Relaxed structures from a DFT study of atomic F adsorbed on Si(111), with one CH3 on each top Si atom

They can include metastable forms and reference structures, such as a clean host or a free molecule. Learned potentials proposed many of the starting structures, and made any amorphous part.

A slab (C9FH36Si54, net moment 1 μB), relaxed in r2SCAN+rVV10 with the first 27 atoms held:
100
Lattice="11.531 0 0 -5.7655 9.9862 0 0 0 28" pbc="T T F"
H 1.919 1.111 5
H 5.762 1.111 5
H 9.606 1.111 5
H -0.003 4.44 5
H 3.841 4.44 5
H 7.684 4.44 5
H -1.925 7.769 5
H 1.919 7.769 5
H 5.762 7.769 5
Si 1.922 1.11 6.495
Si 5.766 1.11 6.495
Si 9.609 1.11 6.495
Si 0 4.438 6.495
Si 3.844 4.438 6.495
Si 7.687 4.438 6.495
Si -1.922 7.767 6.495
Si 1.922 7.767 6.495
Si 5.766 7.767 6.495
Si 0 0 7.28
Si 3.844 0 7.28
Si 7.687 0 7.28
Si -1.922 3.329 7.28
Si 1.922 3.329 7.28
Si 5.766 3.329 7.28
Si -3.844 6.657 7.28
Si 0 6.657 7.28
Si 3.844 6.657 7.28
Si 3.843 0.014 9.635
Si 7.692 0.008 9.63
Si 1.92 3.325 9.628
Si 5.765 3.328 9.64
Si 9.603 3.322 9.629
Si -0.006 6.662 9.611
Si 3.851 6.66 9.628
Si 7.676 6.651 9.636
Si -5.761 9.985 9.623
Si -0.002 2.215 10.409
Si 3.842 2.236 10.447
Si 7.684 2.221 10.444
Si -1.916 5.546 10.392
Si 1.925 5.549 10.388
Si -3.84 8.875 10.409
Si 0.004 8.875 10.391
Si 3.849 8.879 10.408
Si 5.753 5.538 10.451
Si -1.889 5.543 12.726
Si 1.897 5.564 12.714
Si 0.02 8.851 12.724
Si -0.001 2.199 12.755
Si 3.829 2.191 12.808
Si 7.67 2.231 12.804
Si 5.776 5.567 12.814
Si -3.827 8.864 12.753
Si 3.864 8.887 12.753
Si 0.026 4.413 13.537
Si -1.896 7.753 13.532
Si 1.957 7.763 13.535
Si 5.77 1.05 13.581
Si 1.909 1.084 13.566
Si 9.602 1.112 13.56
Si 7.743 4.465 13.583
Si 5.783 7.784 13.568
Si 4.267 4.186 14.012
F 5.421 3.505 15.004
C -0.031 4.38 15.436
H 2.355 5.27 15.384
C -1.928 7.776 15.434
C 1.941 7.885 15.43
C 5.737 0.878 15.48
C 1.881 1.087 15.47
C 9.62 1.073 15.466
C 7.929 4.55 15.481
C 3.311 4.786 15.527
C 5.815 7.791 15.471
H 2.072 8.927 15.72
H 10.194 0.221 15.833
H 0.864 0.98 15.848
H 0.696 3.673 15.836
H -1.021 4.074 15.77
H -2.833 5.266 15.765
H 6.435 6.975 15.845
H -2.92 7.515 15.805
H -1.677 8.767 15.811
H 0.218 9.852 15.793
H 2.483 0.273 15.875
H 8.606 0.985 15.859
H 4.744 1.123 15.859
H 6.431 1.576 15.946
H 2.282 2.025 15.857
H 10.06 1.981 15.878
H 8.209 3.571 15.874
H 0.178 5.359 15.87
H -1.216 7.066 15.855
H 2.749 7.314 15.881
H 0.999 7.532 15.854
H 4.813 7.667 15.884
H 6.224 8.726 15.857
H 6.992 4.826 15.959
H 3.983 5.469 16.054
H 3.177 3.92 16.181

A slab (C9FH36Si54, net moment 1 μB), relaxed in r2SCAN+rVV10 with the first 27 atoms held:
100
Lattice="11.531 0 0 -5.7655 9.9862 0 0 0 28" pbc="T T F"
H 1.919 1.111 5
H 5.762 1.111 5
H 9.606 1.111 5
H -0.003 4.44 5
H 3.841 4.44 5
H 7.684 4.44 5
H -1.925 7.769 5
H 1.919 7.769 5
H 5.762 7.769 5
Si 1.922 1.11 6.495
Si 5.766 1.11 6.495
Si 9.609 1.11 6.495
Si 0 4.438 6.495
Si 3.844 4.438 6.495
Si 7.687 4.438 6.495
Si -1.922 7.767 6.495
Si 1.922 7.767 6.495
Si 5.766 7.767 6.495
Si 0 0 7.28
Si 3.844 0 7.28
Si 7.687 0 7.28
Si -1.922 3.329 7.28
Si 1.922 3.329 7.28
Si 5.766 3.329 7.28
Si -3.844 6.657 7.28
Si 0 6.657 7.28
Si 3.844 6.657 7.28
Si 3.843 0.021 9.645
Si 11.52 0.004 9.629
Si 1.916 3.326 9.644
Si 5.756 3.319 9.627
Si 9.606 3.321 9.63
Si 0.017 6.649 9.644
Si -3.827 6.667 9.592
Si 3.831 6.658 9.628
Si 1.912 9.983 9.626
Si 5.778 5.555 10.325
Si -0.004 2.218 10.44
Si 7.678 2.213 10.41
Si -1.927 5.547 10.385
Si -3.85 8.873 10.381
Si -0.006 8.874 10.422
Si 3.833 8.876 10.412
Si 3.833 2.244 10.48
Si 1.938 5.528 10.476
Si 5.865 5.608 12.617
Si -1.969 5.542 12.718
Si -3.872 8.844 12.712
Si -0.013 2.209 12.802
Si 7.663 2.204 12.757
Si -0.021 8.865 12.774
Si 3.814 8.868 12.76
Si 3.821 2.214 12.862
Si 1.892 5.532 12.855
Si 7.654 4.424 13.524
Si 5.734 7.75 13.521
Si -1.954 7.753 13.533
Si 1.889 1.03 13.57
Si 5.756 1.093 13.588
Si 9.582 1.099 13.558
Si -0.089 4.447 13.569
Si 1.902 7.767 13.59
Si 3.405 4.196 14.085
F 4.677 4.974 14.787
C 7.617 4.43 15.425
C 5.679 7.665 15.415
C -1.938 7.791 15.435
C 1.819 0.722 15.459
C 5.772 1.105 15.491
C 9.561 1.128 15.461
C -0.331 4.567 15.463
C 1.941 7.788 15.494
H -3.98 9.637 15.641
H -1.366 4.829 15.675
H 4.747 7.196 15.726
H 8.555 0.955 15.845
H 9.891 2.099 15.832
H 1.791 3.162 15.778
H 8.242 3.632 15.826
C 2.696 3.75 15.771
H 6.596 4.286 15.778
H 7.979 5.376 15.828
H -1.177 7.12 15.831
H 6.494 7.059 15.811
H -1.72 8.798 15.792
H 6.461 0.361 15.892
H 10.219 0.366 15.878
H 4.779 0.877 15.882
H 0.93 1.166 15.91
H 6.064 2.086 15.869
H 0.308 5.34 15.89
H 2.552 6.965 15.87
H -2.9 7.491 15.852
H 0.939 7.687 15.913
H 2.375 8.716 15.869
H 5.733 8.656 15.865
H 2.687 1.119 15.98
H -0.111 3.637 15.984
H 3.475 3.2 16.308
H 2.516 4.675 16.323

A slab (C9H36Si54), relaxed in r2SCAN+rVV10 with the first 27 atoms held:
99
Lattice="11.531 0 0 -5.7655 9.9862 0 0 0 28" pbc="T T F"
H 1.919 1.111 5
H 5.762 1.111 5
H 9.606 1.111 5
H -0.003 4.44 5
H 3.841 4.44 5
H 7.684 4.44 5
H -1.925 7.769 5
H 1.919 7.769 5
H 5.762 7.769 5
Si 1.922 1.11 6.495
Si 5.766 1.11 6.495
Si 9.609 1.11 6.495
Si 0 4.438 6.495
Si 3.844 4.438 6.495
Si 7.687 4.438 6.495
Si -1.922 7.767 6.495
Si 1.922 7.767 6.495
Si 5.766 7.767 6.495
Si 0 0 7.28
Si 3.844 0 7.28
Si 7.687 0 7.28
Si -1.922 3.329 7.28
Si 1.922 3.329 7.28
Si 5.766 3.329 7.28
Si -3.844 6.657 7.28
Si 0 6.657 7.28
Si 3.844 6.657 7.28
Si -0.002 0.001 9.629
Si 3.842 0.001 9.629
Si 7.685 0.001 9.629
Si -1.924 3.33 9.629
Si 1.92 3.33 9.629
Si 5.764 3.33 9.629
Si -3.846 6.659 9.629
Si -0.002 6.659 9.629
Si 3.842 6.659 9.629
Si -0.001 2.22 10.414
Si 3.842 2.22 10.414
Si 7.686 2.22 10.414
Si -1.923 5.549 10.414
Si 1.92 5.549 10.414
Si 5.764 5.549 10.414
Si -3.845 8.878 10.414
Si -0.002 8.878 10.414
Si 3.842 8.878 10.414
Si -0.003 2.22 12.764
Si 3.841 2.22 12.764
Si 7.684 2.22 12.764
Si -1.925 5.549 12.764
Si 1.919 5.549 12.764
Si 5.763 5.549 12.764
Si -3.847 8.878 12.764
Si -0.003 8.878 12.764
Si 3.841 8.878 12.764
Si 1.919 1.111 13.554
Si 5.763 1.111 13.554
Si 9.607 1.111 13.554
Si -0.002 4.439 13.555
Si 3.841 4.439 13.555
Si 7.685 4.439 13.555
Si -1.925 7.768 13.554
Si 1.919 7.768 13.554
Si 5.763 7.768 13.554
C 1.919 1.114 15.46
C 5.762 1.115 15.461
C 9.606 1.114 15.461
C -0.003 4.443 15.461
C 3.841 4.443 15.461
C 7.684 4.443 15.461
C -1.926 7.772 15.461
C 1.918 7.771 15.461
C 5.761 7.771 15.461
H 2.326 2.049 15.849
H 6.171 2.049 15.849
H 10.011 2.05 15.849
H 0.405 5.378 15.849
H 4.241 5.381 15.849
H 8.092 5.379 15.848
H 0.904 7.659 15.85
H 4.748 7.659 15.85
H -1.521 8.708 15.849
H 2.325 8.706 15.849
H 6.169 8.706 15.849
H 2.523 0.295 15.854
H 6.366 0.295 15.854
H 10.213 0.296 15.854
H 0.905 1.001 15.85
H 4.749 1.003 15.851
H 8.593 0.999 15.85
H 0.602 3.624 15.854
H 4.452 3.628 15.854
H 8.289 3.624 15.854
H -1.016 4.33 15.851
H 2.828 4.322 15.851
H 6.671 4.331 15.851
H -1.319 6.955 15.854
H 2.522 6.952 15.854
H 6.365 6.952 15.854
H -2.939 7.657 15.85
